Relaxed structures from a DFT study of Be on C's site in SiC (P63mc)

They can include metastable forms and reference structures, such as a clean host or a free molecule. Learned potentials proposed many of the starting structures, and made any amorphous part.

A periodic cell (BeC47Si48, charge -2), relaxed in r2SCAN:
96
Lattice="0 0 10.0772 9.2335 5.3309 0 0 10.6619 0" pbc="T T T"
Si 1.539 2.653 0.008
Si 4.618 2.667 0.008
Si 0 5.329 0.007
Si 3.078 5.33 0.008
Si 6.165 5.338 0.008
Si 1.529 8.001 0.008
Si 4.614 7.998 0.007
Si 7.693 7.986 0.008
Si 3.067 10.669 0.008
Si 6.155 10.663 0.008
Si 7.706 13.333 0.007
Be 0.001 0.001 1.902
C 1.563 2.718 1.89
C 4.609 2.661 1.892
C -0.001 5.337 1.892
C 3.077 5.329 1.888
C 6.093 5.329 1.891
C 1.574 7.94 1.89
C 4.621 7.993 1.892
C 7.662 8.056 1.89
C 3.136 10.657 1.89
C 6.154 10.663 1.888
C 7.662 13.277 1.89
Si 3.061 1.768 2.513
Si 4.593 4.438 2.513
Si 7.633 4.409 2.534
Si 1.544 4.46 2.512
Si 3.092 7.089 2.513
Si 6.165 7.101 2.513
Si 9.225 7.178 2.536
Si 1.596 9.733 2.535
Si 4.635 9.77 2.512
Si 7.685 9.796 2.514
Si 6.14 12.422 2.512
Si 9.232 12.452 2.513
C 3.069 1.772 4.416
C 4.604 4.437 4.411
C 1.54 4.456 4.411
C -0.001 7.116 4.415
C 3.089 7.1 4.411
C 6.162 7.104 4.416
C 4.628 9.768 4.411
C 7.693 9.787 4.412
C 6.144 12.432 4.41
C 7.656 4.42 4.452
C 9.232 7.152 4.454
C 1.576 9.751 4.454
Si -0.001 0 4.978
Si 1.532 2.68 5.042
Si 4.61 2.662 5.034
Si 0 5.339 5.034
Si 3.078 5.331 5.039
Si 6.146 5.319 5.041
Si 1.554 7.993 5.042
Si 4.624 7.993 5.034
Si 7.699 8.011 5.042
Si 3.087 10.65 5.042
Si 6.156 10.662 5.04
Si 7.68 13.325 5.041
C -0.001 0 6.896
C 1.545 2.678 6.923
C 4.616 2.665 6.926
C 0 5.331 6.926
C 3.078 5.33 6.929
C 6.14 5.331 6.923
C 1.547 7.983 6.922
C 4.617 7.996 6.926
C 7.687 8.01 6.923
C 3.092 10.661 6.923
C 6.155 10.662 6.93
C 7.687 13.314 6.922
Si 1.546 0.892 7.534
Si 7.688 6.224 7.533
Si 0.001 8.877 7.532
Si 0 3.551 7.559
Si 3.08 3.554 7.566
Si 6.159 3.555 7.559
Si 1.539 6.218 7.565
Si 4.616 6.221 7.566
Si 3.076 8.886 7.559
Si 6.154 8.886 7.566
Si 7.696 11.549 7.566
Si 4.618 11.552 7.566
C 1.564 0.903 9.398
C 7.67 6.236 9.397
C 0.003 8.855 9.396
C 0.001 3.552 9.455
C 3.082 3.557 9.456
C 6.159 3.556 9.455
C 1.541 6.214 9.455
C 4.613 6.222 9.455
C 3.077 8.887 9.454
C 6.152 8.889 9.455
C 7.695 11.546 9.455
C 4.622 11.553 9.455
Si 9.232 5.33 10.024

A periodic cell (BeC47Si48, atomic moments summing to 1.2 μB), relaxed in r2SCAN:
96
Lattice="0 0 10.0772 9.2335 5.3309 0 0 10.6619 0" pbc="T T T"
Si 4.62 2.668 0.004
Si 0.001 5.334 0.003
Si 3.079 5.338 0.001
Si 6.153 5.329 0.011
Si 4.62 7.997 0.002
Si 6.159 10.661 0.001
Si 7.692 13.325 0.011
C 1.58 2.722 1.879
C 4.613 2.663 1.89
C 3.067 5.341 1.884
C 6.084 5.326 1.893
Be 9.17 5.307 1.904
C 1.549 7.972 1.883
C 4.62 7.992 1.89
C 7.678 8.02 1.882
C 6.15 10.644 1.884
C 3.133 10.667 1.88
C 9.232 10.666 1.89
C 7.651 13.256 1.892
Si 3.082 1.781 2.518
Si 0.036 1.921 2.539
Si 4.582 4.438 2.523
Si 1.544 4.474 2.518
Si 3.092 7.097 2.521
Si 6.157 7.092 2.523
Si 1.67 9.726 2.55
Si 4.641 9.76 2.518
Si 7.691 9.791 2.521
Si 6.133 12.406 2.522
Si 9.219 12.444 2.523
Si 7.561 15.014 2.57
C 0.002 1.797 4.429
C 3.074 1.775 4.413
C 1.536 4.45 4.411
C 4.601 4.438 4.416
C 3.078 7.105 4.413
C 6.155 7.099 4.418
C 1.555 9.765 4.433
C 4.619 9.766 4.411
C 7.691 9.776 4.413
C 6.144 12.426 4.416
C 9.226 12.443 4.418
C 7.65 15.077 4.47
Si 1.546 2.677 5.04
Si 4.614 2.663 5.039
Si 3.074 5.331 5.043
Si 9.217 5.323 5.003
Si 1.539 7.987 5.041
Si 4.617 7.992 5.039
Si 7.688 8.002 5.038
Si 3.09 10.662 5.041
Si 6.153 10.657 5.043
Si 9.231 10.665 5.038
Si 6.134 5.322 5.055
Si 7.676 13.312 5.056
C 0.002 0.002 6.91
C 1.545 2.677 6.92
C 4.618 2.666 6.927
C 0 5.331 6.926
C 3.076 5.335 6.929
C 6.143 5.332 6.937
C 1.542 7.994 6.925
C 4.617 7.997 6.926
C 7.694 8.002 6.923
C 3.09 10.661 6.92
C 6.157 10.659 6.929
C 7.689 13.315 6.938
Si 1.556 0.899 7.521
Si 7.687 6.224 7.532
Si 9.232 14.209 7.533
Si 0.003 3.556 7.555
Si 3.085 3.56 7.559
Si 6.156 3.554 7.565
Si 1.538 6.218 7.56
Si 4.613 6.224 7.566
Si 3.081 8.886 7.555
Si 6.155 8.885 7.559
Si 7.696 11.544 7.566
Si 4.624 11.553 7.56
C 1.58 0.914 9.406
C 3.089 3.564 9.45
C 7.68 6.234 9.429
C 0.003 8.871 9.431
C 0.006 3.557 9.451
C 6.16 3.556 9.459
C 1.54 6.221 9.452
C 4.618 6.224 9.455
C 3.083 8.888 9.451
C 6.157 8.886 9.45
C 7.698 11.548 9.455
C 4.628 11.556 9.451
Si 0.028 0.022 9.914
Si 1.551 2.679 10.069
Si 1.544 7.998 10.072
Si 7.698 8.003 10.073
Si 3.092 10.665 10.069

A periodic cell (BeC47Si48, charge +2), relaxed in r2SCAN:
96
Lattice="0 0 10.0772 9.2335 5.3309 0 0 10.6619 0" pbc="T T T"
Si 4.602 2.661 0.002
Si 3.045 5.337 0.001
Si 1.505 7.993 -0.001
Si 4.598 7.976 0
Si 6.14 10.636 0
Si 9.204 10.66 0
Si 8.952 5.17 0.118
Be 1.546 0.897 1.363
C 1.575 2.659 1.889
C 4.632 2.679 1.892
C 3.047 5.341 1.89
C 6.077 5.347 1.861
C 7.706 7.943 1.894
C 1.496 8.039 1.895
C 4.593 8.003 1.891
C 6.14 10.635 1.89
C 9.222 10.644 1.891
C 3.086 10.705 1.889
C 7.664 13.255 1.861
Si 7.638 4.411 2.312
Si 1.53 4.463 2.54
Si 4.593 4.456 2.531
Si 3.063 7.117 2.536
Si 6.132 7.096 2.526
Si 4.624 9.762 2.541
Si 7.69 9.76 2.537
Si 6.149 12.418 2.531
Si 9.207 12.43 2.526
Si 3.173 1.838 2.611
Si 0.024 1.876 2.644
Si 1.63 9.751 2.644
C 7.725 4.464 4.308
C 1.53 4.429 4.427
C 4.608 4.441 4.415
C 3.063 7.106 4.421
C 6.142 7.113 4.411
C 4.596 9.779 4.428
C 7.681 9.768 4.421
C 6.146 12.439 4.415
C 9.228 12.43 4.411
C 3.078 1.782 4.461
C 9.232 7.119 4.475
C 1.545 9.773 4.475
Si 3.071 5.327 5.047
Si 6.16 5.331 5.001
Si 9.219 5.326 5.048
Si 4.602 7.993 5.046
Si 6.145 10.664 5.047
Si 9.22 10.657 5.047
Si 7.694 13.336 5.001
Si 1.542 2.67 5.093
Si 4.629 2.677 5.064
Si 1.527 7.97 5.064
Si 7.662 8.005 5.064
Si 3.079 10.669 5.093
C 4.603 2.661 6.94
C 3.055 5.32 6.929
C 6.144 5.319 6.9
C 9.204 5.317 6.943
C 1.52 7.985 6.94
C 4.598 7.991 6.928
C 7.671 7.989 6.939
C 6.131 10.652 6.929
C 9.217 10.653 6.929
C 7.676 13.327 6.901
C 1.52 2.644 6.985
C 3.046 10.661 6.986
Si 6.144 3.55 7.548
Si 4.596 6.209 7.539
Si 7.673 11.542 7.539
Si 1.485 0.861 7.611
Si 3.071 3.552 7.565
Si 1.518 6.209 7.566
Si 7.662 6.209 7.552
Si 3.06 8.864 7.563
Si 6.133 8.877 7.566
Si 9.203 8.884 7.563
Si 4.608 11.55 7.565
Si 9.207 14.197 7.552
C 6.132 3.543 9.448
C 4.569 6.213 9.434
C 7.619 6.215 9.44
C 7.662 11.516 9.434
C 9.189 14.156 9.44
C 3.066 3.551 9.459
C 1.509 6.215 9.465
C 3.056 8.861 9.459
C 6.134 8.866 9.464
C 9.199 8.883 9.459
C 4.605 11.547 9.459
C 1.456 0.844 9.616
Si 1.512 2.731 10.035
Si 3.118 10.612 10.034
Si 6.081 5.327 10.058
Si 7.671 7.973 10.076
Si 7.651 13.269 10.058

A periodic cell (BeC47Si48, charge +2, atomic moments summing to 0.9 μB), relaxed in r2SCAN:
96
Lattice="0 0 10.0772 9.2335 5.3309 0 0 10.6619 0" pbc="T T T"
Si 4.611 2.665 0.004
Si 3.066 5.347 0.004
Si 6.13 5.322 0.003
Si 1.514 7.996 0.006
Si 4.608 7.982 0.004
Si 6.151 10.647 0.004
Si 9.213 10.667 0.003
Si 7.669 13.307 0.004
Be 1.49 0.904 1.264
C 1.554 2.638 1.866
C 3.062 5.332 1.891
C 6.157 5.328 1.891
C 1.487 8.009 1.897
C 4.586 7.992 1.893
C 7.686 7.953 1.89
C 6.116 10.634 1.892
C 9.215 10.634 1.892
C 2.992 10.689 1.875
C 4.622 13.329 1.894
C 7.672 13.273 1.889
Si 4.615 4.444 2.538
Si 1.526 4.451 2.53
Si 3.053 7.111 2.538
Si 6.132 7.093 2.536
Si 4.584 9.754 2.532
Si 7.676 9.756 2.537
Si 6.141 12.415 2.538
Si 9.206 12.41 2.535
Si 7.664 15.025 2.547
Si 3.141 1.817 2.591
Si 9.219 7.16 2.606
Si 1.457 9.735 2.634
C 3.068 1.773 4.445
C 1.522 4.425 4.415
C 4.6 4.435 4.422
C 3.054 7.101 4.423
C 6.134 7.101 4.421
C 4.584 9.77 4.417
C 7.673 9.762 4.421
C 6.138 12.427 4.424
C 9.215 12.425 4.423
C 7.674 15.091 4.439
C 9.217 7.102 4.454
C 1.519 9.763 4.476
Si 3.063 5.324 5.044
Si 6.132 5.326 5.049
Si 4.593 7.987 5.047
Si 6.135 10.653 5.046
Si 9.213 10.65 5.046
Si 1.531 2.665 5.066
Si 4.618 2.667 5.061
Si 9.204 5.318 5.072
Si 1.518 7.969 5.065
Si 7.658 7.997 5.057
Si 3.066 10.656 5.069
Si 7.677 13.308 5.053
C 4.605 2.661 6.939
C 3.058 5.328 6.929
C 6.134 5.323 6.931
C 1.52 7.986 6.941
C 4.598 7.991 6.932
C 7.675 7.993 6.933
C 6.138 10.651 6.931
C 9.217 10.654 6.93
C 7.676 13.317 6.935
C 1.525 2.66 6.951
C 9.214 5.328 6.954
C 3.061 10.657 6.955
Si 7.663 6.218 7.546
Si 1.523 0.885 7.558
Si 6.144 3.55 7.565
Si 3.075 3.56 7.554
Si 1.52 6.211 7.567
Si 4.599 6.214 7.56
Si 3.062 8.868 7.556
Si 6.136 8.878 7.564
Si 9.208 8.886 7.551
Si 4.613 11.549 7.558
Si 7.678 11.54 7.56
Si 9.212 14.2 7.553
C 7.648 6.229 9.435
C 9.207 8.892 9.449
C 1.541 0.899 9.496
C 6.144 3.549 9.462
C 3.085 3.57 9.45
C 1.521 6.22 9.466
C 4.602 6.216 9.458
C 3.064 8.865 9.454
C 6.143 8.876 9.462
C 7.678 11.54 9.456
C 4.621 11.551 9.456
C 9.21 14.193 9.45
Si 1.533 2.757 10.004
Si 9.134 5.3 10.002
Si 3.131 10.618 10.016
Si 7.678 7.987 10.076

A periodic cell (BeC47Si48, charge +4), relaxed in r2SCAN:
96
Lattice="0 0 10.0772 9.2335 5.3309 0 0 10.6619 0" pbc="T T T"
Si 4.607 2.663 0.001
Si 4.614 7.979 0.002
Si 9.214 10.673 0.002
Be 1.514 11.533 1.274
C 1.528 2.599 1.871
C 4.62 2.671 1.894
C 3.054 5.317 1.888
C 6.147 5.345 1.885
C 1.504 7.976 1.883
C 4.584 7.997 1.892
C 7.656 7.981 1.884
C 9.213 10.638 1.893
C 3.015 10.69 1.87
C 6.124 10.652 1.888
C 7.697 13.319 1.885
Si 4.59 4.439 2.545
Si 1.519 4.452 2.54
Si 3.068 7.088 2.541
Si 6.116 7.113 2.547
Si 4.61 9.756 2.54
Si 7.668 9.781 2.543
Si 6.135 12.422 2.545
Si 9.215 12.408 2.546
Si 3.144 1.819 2.606
Si 7.489 4.328 2.612
Si 9.16 7.261 2.628
Si 1.619 9.648 2.62
C 1.52 4.421 4.419
C 4.6 4.439 4.425
C 7.676 4.435 4.431
C 3.055 7.099 4.421
C 6.131 7.107 4.425
C 9.212 7.099 4.448
C 1.515 9.768 4.447
C 4.585 9.774 4.419
C 7.671 9.765 4.423
C 6.14 12.433 4.425
C 9.217 12.423 4.425
C 3.068 1.776 4.454
Si 1.536 2.667 5.073
Si 4.619 2.671 5.069
Si 3.06 5.324 5.052
Si 6.117 5.345 5.062
Si 9.212 5.323 5.065
Si 1.518 7.96 5.064
Si 4.588 7.992 5.052
Si 7.647 8.004 5.066
Si 9.213 10.646 5.052
Si 3.073 10.664 5.071
Si 6.135 10.656 5.052
Si 7.684 13.292 5.061
C 4.606 2.663 6.942
C 3.06 5.326 6.932
C 6.137 5.324 6.939
C 1.524 7.986 6.941
C 4.6 7.99 6.931
C 7.675 7.994 6.942
C 6.139 10.654 6.932
C 9.217 10.656 6.932
C 7.676 13.319 6.938
C 1.522 2.659 6.96
C 9.216 5.324 6.957
C 3.061 10.655 6.959
Si 1.532 0.887 7.535
Si 7.658 6.225 7.538
Si 9.217 14.186 7.538
Si 6.141 3.549 7.565
Si 3.077 3.56 7.556
Si 1.522 6.204 7.564
Si 4.595 6.217 7.561
Si 3.067 8.863 7.554
Si 6.131 8.883 7.564
Si 9.207 8.892 7.555
Si 7.678 11.537 7.561
Si 4.617 11.551 7.556
C 1.536 0.889 9.526
C 6.141 3.549 9.461
C 3.081 3.561 9.454
C 1.524 6.213 9.46
C 4.604 6.213 9.459
C 7.658 6.226 9.465
C 3.069 8.857 9.451
C 6.14 8.879 9.46
C 9.202 8.896 9.452
C 7.68 11.547 9.459
C 4.623 11.554 9.453
C 9.218 14.183 9.465
Si 9.17 5.296 9.82
Si 1.523 2.763 10.009
Si 3.152 10.604 10.008
Si 3.066 5.34 10.074
Si 6.12 5.313 10.07
Si 1.535 7.976 10.072
Si 7.673 8.008 10.072
Si 6.153 10.651 10.075
Si 7.659 13.309 10.07

A periodic cell (BeC47Si48, charge -1, atomic moments summing to 0.6 μB), relaxed in r2SCAN:
96
Lattice="0 0 10.0772 9.2335 5.3309 0 0 10.6619 0" pbc="T T T"
Si 4.618 2.67 -0.001
Si 1.526 8.014 0.001
Si 4.615 7.999 -0.001
C 1.585 2.723 1.874
C 0.002 5.334 1.885
C 3.074 5.343 1.88
C 6.101 5.324 1.882
C 1.548 7.982 1.891
C 4.622 7.991 1.886
C 7.691 8.012 1.878
C 6.151 10.641 1.881
C 3.122 10.663 1.889
C 4.616 13.323 1.885
C 7.655 13.253 1.882
Be 9.208 15.964 1.866
Si 0.056 1.87 2.527
Si 4.594 4.439 2.511
Si 1.548 4.468 2.51
Si 3.087 7.104 2.514
Si 6.167 7.091 2.51
Si 4.633 9.761 2.512
Si 7.696 9.78 2.51
Si 3.08 12.437 2.514
Si 6.137 12.405 2.512
Si 9.226 12.445 2.515
Si 7.608 15.017 2.539
Si 1.621 9.755 2.602
C 0.005 1.803 4.428
C 4.603 4.435 4.405
C 1.539 4.451 4.405
C -0.001 7.113 4.413
C 3.084 7.101 4.409
C 6.16 7.101 4.408
C 4.626 9.765 4.408
C 7.695 9.78 4.403
C 3.075 12.432 4.412
C 6.146 12.427 4.407
C 7.656 15.077 4.447
C 1.577 9.752 4.474
Si 1.542 2.675 5.035
Si 0.001 5.335 5.032
Si 3.076 5.33 5.037
Si 6.141 5.318 5.036
Si 4.622 7.991 5.033
Si 7.697 8.005 5.027
Si 6.157 10.658 5.036
Si 4.614 13.323 5.033
Si 7.68 13.318 5.043
Si 9.227 15.985 4.991
Si 1.55 7.984 5.05
Si 3.098 10.655 5.052
C 1.543 2.677 6.914
C 4.616 2.666 6.923
C 3.074 5.332 6.925
C 6.136 5.33 6.914
C 9.229 5.335 6.896
C 1.544 7.985 6.927
C 4.616 7.996 6.923
C 7.689 8.011 6.906
C 3.093 10.662 6.926
C 6.155 10.663 6.925
C 9.232 10.662 6.922
C 7.687 13.316 6.922
Si 1.547 0.895 7.525
Si 0 3.553 7.549
Si 7.677 6.23 7.513
Si 9.231 14.211 7.53
Si 3.08 3.556 7.557
Si 6.157 3.556 7.554
Si 1.536 6.218 7.564
Si 4.612 6.221 7.558
Si 3.077 8.886 7.557
Si 6.154 8.887 7.555
Si 7.695 11.548 7.56
Si 4.62 11.554 7.564
C 1.561 0.909 9.394
C 0.001 3.557 9.445
C 3.084 3.564 9.447
C 6.157 3.559 9.449
C 4.61 6.224 9.449
C 7.65 6.249 9.373
C 6.153 8.89 9.447
C 7.693 11.548 9.449
C 9.229 14.202 9.404
C 1.536 6.225 9.456
C 3.076 8.889 9.453
C 4.619 11.555 9.455
Si 9.202 5.369 9.964
Si 1.544 2.666 10.065
Si 3.075 5.338 10.075
Si 6.157 5.338 10.074
Si 7.692 7.993 10.065
Si 3.065 10.669 10.076
Si 6.153 10.662 10.076
Si 9.231 10.664 10.076
Si 7.699 13.331 10.075

A periodic cell (BeC47Si48, charge +1, atomic moments summing to 0.6 μB), relaxed in r2SCAN:
96
Lattice="0 0 10.0772 9.2335 5.3309 0 0 10.6619 0" pbc="T T T"
Si 0.008 5.328 0.002
Si 6.159 5.313 0.007
Si 4.629 7.988 0
Si 6.163 10.646 -0.001
Si 4.627 13.32 0.003
Si 7.693 13.308 0.001
Be 8.92 5.508 1.788
C 1.617 2.753 1.881
C 0.003 5.324 1.89
C 6.122 5.322 1.893
C 3.083 5.37 1.883
C 1.508 8.017 1.875
C 4.623 7.992 1.889
C 7.709 7.973 1.888
C 6.131 10.619 1.885
C 3.066 10.675 1.877
C 7.651 13.224 1.887
C 4.625 13.321 1.891
Si 3.094 1.792 2.525
Si 4.596 4.439 2.529
Si 1.564 4.495 2.525
Si 3.084 7.127 2.522
Si 6.163 7.088 2.535
Si 1.565 9.778 2.533
Si 4.609 9.754 2.521
Si 7.697 9.777 2.531
Si 6.129 12.384 2.527
Si 9.217 12.425 2.524
Si 0.122 1.981 2.61
Si 7.565 14.933 2.596
C 3.079 1.78 4.416
C 4.607 4.441 4.418
C 1.543 4.454 4.415
C 3.076 7.114 4.409
C 6.161 7.1 4.424
C 1.525 9.782 4.405
C 4.611 9.766 4.409
C 7.691 9.773 4.417
C 6.146 12.423 4.417
C 9.226 12.434 4.415
C 0.016 1.812 4.467
C 7.661 15.07 4.471
Si 0.001 5.328 5.044
Si 3.079 5.338 5.045
Si 9.213 5.333 5.023
Si 1.533 7.989 5.027
Si 4.617 7.993 5.041
Si 3.083 10.667 5.029
Si 6.149 10.653 5.045
Si 4.62 13.326 5.045
Si 1.565 2.689 5.063
Si 6.138 5.324 5.057
Si 7.688 8.006 5.054
Si 7.681 13.297 5.061
C 1.556 2.678 6.934
C 0.005 5.325 6.929
C 3.086 5.332 6.93
C 6.153 5.325 6.94
C 1.55 7.99 6.911
C 4.623 7.992 6.927
C 7.7 7.997 6.937
C 0.007 10.657 6.919
C 3.09 10.654 6.911
C 6.159 10.651 6.93
C 4.624 13.324 6.93
C 7.691 13.305 6.936
Si 7.693 6.217 7.532
Si 0.005 8.857 7.514
Si 3.086 8.88 7.55
Si 1.568 11.559 7.513
Si 0.011 3.553 7.562
Si 3.096 3.56 7.566
Si 1.545 6.213 7.555
Si 4.62 6.22 7.566
Si 6.159 8.879 7.565
Si 4.628 11.547 7.556
Si 7.699 11.533 7.566
Si 6.161 14.207 7.564
C 7.698 6.214 9.45
C 0.011 8.838 9.408
C 3.089 8.879 9.449
C 1.593 11.569 9.404
C 0.016 3.55 9.457
C 3.099 3.559 9.456
C 1.549 6.213 9.451
C 4.632 6.216 9.456
C 6.17 8.87 9.457
C 4.633 11.544 9.452
C 7.701 11.534 9.457
C 6.168 14.207 9.458
Si 0.061 10.634 9.822
Si 1.56 2.678 10.071
Si 3.09 5.335 10.075
Si 1.551 7.986 10.061
Si 7.716 7.994 10.075
Si 3.099 10.656 10.062

A periodic cell (BeC47Si48, charge +1, atomic moments summing to 1.8 μB), relaxed in r2SCAN:
96
Lattice="0 0 10.0772 9.2335 5.3309 0 0 10.6619 0" pbc="T T T"
Si 0.001 5.332 0
Si 4.62 7.994 -0.001
Si 4.616 13.324 0
C 1.562 2.694 1.884
C 0.001 5.332 1.889
C 3.075 5.331 1.882
C 6.116 5.336 1.882
C 1.556 7.953 1.882
C 4.619 7.993 1.889
C 7.667 8.028 1.882
Be 0.01 10.66 1.862
C 3.118 10.663 1.884
C 6.155 10.657 1.882
C 4.614 13.324 1.889
C 7.681 13.289 1.882
Si 4.591 4.432 2.523
Si 1.545 4.468 2.523
Si 0 7.102 2.527
Si 3.101 7.086 2.525
Si 6.152 7.108 2.527
Si 4.645 9.762 2.524
Si 7.689 9.8 2.524
Si 3.08 12.437 2.528
Si 6.135 12.419 2.523
Si 7.538 4.351 2.582
Si 9.229 7.288 2.583
Si 1.698 9.675 2.584
C 0 1.801 4.448
C 1.541 4.446 4.412
C 4.611 4.437 4.413
C 0.001 7.107 4.417
C 3.085 7.1 4.414
C 6.158 7.106 4.417
C 1.562 9.757 4.448
C 4.625 9.77 4.414
C 7.695 9.779 4.413
C 3.077 12.436 4.418
C 6.152 12.432 4.412
C 7.672 15.089 4.446
Si 1.553 2.678 5.05
Si 0.003 5.329 5.043
Si 3.079 5.328 5.045
Si 6.137 5.334 5.049
Si 1.548 7.974 5.05
Si 4.619 7.995 5.043
Si 0.002 10.66 5.018
Si 3.099 10.663 5.05
Si 6.158 10.66 5.045
Si 4.618 13.325 5.043
Si 7.69 13.306 5.049
Si 7.682 8.01 5.05
C 1.544 2.673 6.928
C 0.002 5.328 6.928
C 3.08 5.328 6.929
C 6.146 5.327 6.927
C 1.548 7.986 6.928
C 4.619 7.995 6.928
C 7.692 8.005 6.928
C 0.001 10.66 6.915
C 3.09 10.658 6.928
C 6.158 10.661 6.929
C 4.619 13.326 6.928
C 7.69 13.317 6.927
Si 7.681 6.227 7.521
Si 0.003 8.865 7.521
Si 1.556 11.557 7.521
Si 0.002 3.555 7.558
Si 3.086 3.555 7.562
Si 1.542 6.21 7.561
Si 4.613 6.221 7.561
Si 3.083 8.882 7.557
Si 6.152 8.887 7.561
Si 7.698 11.543 7.561
Si 4.625 11.552 7.561
Si 6.156 14.213 7.558
C 7.669 6.234 9.418
C 0.003 8.852 9.418
C 1.569 11.565 9.419
C 0.002 3.554 9.453
C 3.083 3.554 9.454
C 1.542 6.214 9.452
C 4.616 6.22 9.453
C 3.081 8.883 9.452
C 6.155 8.886 9.453
C 7.697 11.546 9.453
C 4.622 11.55 9.453
C 6.157 14.214 9.453
Si 0 10.66 9.845
Si 1.541 2.673 10.07
Si 3.079 5.329 10.073
Si 6.148 5.326 10.069
Si 1.548 7.988 10.068
Si 7.694 8.005 10.068
Si 3.088 10.656 10.07
Si 6.157 10.661 10.073
Si 7.688 13.321 10.069

A periodic cell (BeC47Si48, charge +3, atomic moments summing to 0.5 μB), relaxed in r2SCAN:
96
Lattice="0 0 10.0772 9.2335 5.3309 0 0 10.6619 0" pbc="T T T"
Si 4.611 2.666 0.006
Si 3.073 5.348 0.004
Si 6.134 5.316 0.015
Si 1.53 7.983 0.003
Si 4.614 7.981 0.005
Si 6.152 10.653 0.004
Si 9.214 10.673 0.004
Si 7.664 13.314 0.016
Be 1.509 0.92 1.236
C 1.545 2.631 1.862
C 3.066 5.32 1.893
C 6.177 5.325 1.901
C 1.496 7.968 1.887
C 4.581 7.989 1.894
C 7.655 7.981 1.878
C 6.102 10.64 1.893
C 9.211 10.629 1.893
C 2.967 10.681 1.875
C 4.619 13.327 1.896
C 7.676 13.284 1.899
Si 4.619 4.44 2.544
Si 1.525 4.452 2.533
Si 3.061 7.09 2.542
Si 6.122 7.094 2.541
Si 4.581 9.75 2.536
Si 7.66 9.772 2.539
Si 6.137 12.417 2.545
Si 9.202 12.398 2.541
Si 3.139 1.815 2.598
Si 9.177 7.227 2.572
Si 1.49 9.662 2.607
Si 7.648 15.014 2.605
C 3.067 1.771 4.448
C 1.518 4.421 4.414
C 4.598 4.433 4.427
C 3.05 7.098 4.424
C 6.129 7.097 4.424
C 9.213 7.084 4.418
C 1.505 9.765 4.449
C 4.579 9.767 4.417
C 7.669 9.759 4.42
C 6.136 12.424 4.429
C 9.21 12.421 4.426
C 7.661 15.081 4.469
Si 3.059 5.321 5.048
Si 4.589 7.985 5.049
Si 7.652 7.991 5.05
Si 9.21 10.645 5.048
Si 6.131 10.65 5.049
Si 1.529 2.661 5.056
Si 4.617 2.666 5.065
Si 6.122 5.327 5.065
Si 9.197 5.313 5.068
Si 1.51 7.963 5.063
Si 3.063 10.656 5.062
Si 7.674 13.296 5.071
C 1.522 2.663 6.944
C 4.607 2.662 6.942
C 3.06 5.33 6.931
C 6.136 5.325 6.947
C 1.518 7.99 6.946
C 4.6 7.99 6.932
C 7.677 7.99 6.933
C 6.139 10.653 6.932
C 9.217 10.656 6.93
C 9.218 5.331 6.957
C 3.062 10.654 6.95
C 7.679 13.317 6.954
Si 1.534 0.892 7.536
Si 3.077 3.562 7.549
Si 7.664 6.222 7.546
Si 9.208 8.89 7.547
Si 6.143 3.55 7.574
Si 1.522 6.207 7.565
Si 4.599 6.216 7.567
Si 3.066 8.866 7.554
Si 6.133 8.882 7.56
Si 4.615 11.55 7.556
Si 7.679 11.538 7.567
Si 9.215 14.201 7.556
C 3.092 3.574 9.446
C 9.204 8.899 9.445
C 1.557 0.91 9.49
C 6.146 3.551 9.468
C 1.525 6.217 9.461
C 4.613 6.216 9.464
C 7.665 6.232 9.466
C 3.068 8.86 9.452
C 6.14 8.883 9.456
C 7.682 11.549 9.464
C 4.624 11.556 9.456
C 9.22 14.212 9.487
Si 9.191 5.336 9.896
Si 1.536 2.778 9.997
Si 3.146 10.61 10.013
Si 7.672 8.009 10.07

A periodic cell (BeC47Si48, charge -2), relaxed in r2SCAN:
96
Lattice="0 0 10.0772 9.2335 5.3309 0 0 10.6619 0" pbc="T T T"
Si 4.624 2.674 0.005
Si 0.001 5.32 0.003
Si 3.09 5.332 0.006
Si 6.167 5.336 0.003
Si 1.537 7.986 0.005
Si 4.611 8.005 0.005
Si 3.069 10.667 0.003
Si 6.146 10.664 0.005
Si 7.7 13.317 0.005
C 1.566 2.68 1.828
C 7.666 8.012 1.825
C 0 10.628 1.825
C 4.623 2.668 1.889
C 0 5.321 1.89
C 3.083 5.334 1.889
C 6.163 5.334 1.891
C 1.54 7.987 1.888
C 4.609 7.999 1.888
C 3.07 10.666 1.89
C 6.149 10.667 1.888
C 7.694 13.318 1.888
Si 9.229 7.105 2.442
Si 3.067 1.789 2.525
Si 1.544 4.426 2.525
Si 4.622 4.445 2.523
Si -0.001 7.098 2.523
Si 3.077 7.106 2.529
Si 6.163 7.121 2.524
Si 1.523 9.772 2.525
Si 4.608 9.777 2.523
Si 7.686 9.759 2.524
Si 6.154 12.439 2.529
Si 7.71 15.104 2.524
Be 0 1.776 4.419
C 4.628 4.448 4.415
C 1.578 4.487 4.412
C 0.001 7.095 4.415
C 3.08 7.107 4.416
C 6.098 7.121 4.412
C 1.561 9.711 4.413
C 4.606 9.78 4.414
C 7.652 9.822 4.412
C 3.137 12.449 4.413
C 6.157 12.44 4.416
C 7.678 15.048 4.412
Si 0 5.308 5.022
Si 3.096 5.345 5.032
Si 6.178 5.343 5.021
Si 1.544 7.971 5.032
Si 4.598 8.005 5.032
Si 3.059 10.672 5.022
Si 6.137 10.677 5.032
Si 4.639 13.335 5.032
Si 7.693 13.306 5.031
Si 1.593 2.695 5.071
Si 7.644 8.031 5.068
Si 0.006 10.599 5.067
C 4.629 2.673 6.925
C 0.002 5.323 6.918
C 3.091 5.336 6.925
C 6.163 5.334 6.917
C 1.541 7.981 6.925
C 4.607 8.003 6.925
C 3.073 10.665 6.918
C 6.144 10.669 6.925
C 7.697 13.314 6.925
C 1.578 2.687 6.98
C 7.657 8.019 6.979
C 0.002 10.617 6.978
Si 1.532 0.894 7.546
Si 0.002 3.543 7.546
Si 7.707 6.225 7.543
Si 3.099 3.565 7.568
Si 1.544 6.208 7.553
Si 4.627 6.227 7.552
Si 0.003 8.861 7.567
Si 3.07 8.887 7.553
Si 6.138 8.897 7.567
Si 7.694 11.54 7.552
Si 4.611 11.559 7.553
Si 6.168 14.218 7.552
C 0.002 3.555 9.443
C 7.696 6.219 9.441
C 0.003 8.851 9.448
C 6.128 8.903 9.448
C 1.542 11.55 9.443
C 3.109 3.571 9.45
C 1.545 6.21 9.452
C 4.626 6.228 9.451
C 3.071 8.887 9.451
C 7.693 11.541 9.451
C 4.612 11.559 9.452
C 6.168 14.218 9.452
Si 1.555 2.674 10.052
Si 7.679 8.005 10.05
Si 0.001 10.642 10.051
